Relaxed structures from a DFT study of gaseous In(CF3)2; name: bis(trifluoromethyl)indium

They can include metastable forms and fragments. An ion may have rearranged or come apart. Learned potentials proposed many of the starting structures.

The neutral form of In(CF3)2 (2 C, 6 F and 1 In atoms, doublet), relaxed in ωB97X-D3(BJ):
9
pbc="F F F"
In -1.193 -0.343 0.382
F 0.347 -0.785 3.002
C 0.629 -0.501 1.713
F 1.462 -1.477 1.274
F 1.343 0.65 1.715
F -0.829 1.821 -1.7
C -0.731 0.468 -1.678
F -1.558 0.004 -2.64
F 0.529 0.164 -2.069

The cation of In(CF3)2 (2 C, 6 F and 1 In atoms, charge +1, singlet), relaxed in ωB97X-D3(BJ):
9
pbc="F F F"
In 0.003 -0.001 -0.002
F 2.038 1.375 1.573
C 1.228 1.73 0.584
F 0.431 2.712 0.986
F 1.942 2.129 -0.462
F -1.957 -2.11 0.457
C -1.227 -1.73 -0.585
F -0.435 -2.725 -0.964
F -2.022 -1.38 -1.588

The anion of In(CF3)2 (2 C, 6 F and 1 In atoms, charge -1, singlet), relaxed in ωB97X-D3(BJ):
9
pbc="F F F"
In -1.593 -0.548 0.481
F 0.477 -0.687 2.893
C 0.532 -0.437 1.527
F 1.42 -1.393 1.067
F 1.239 0.743 1.449
F -0.65 1.776 -1.46
C -0.656 0.39 -1.485
F -1.398 0.095 -2.622
F 0.628 0.06 -1.85
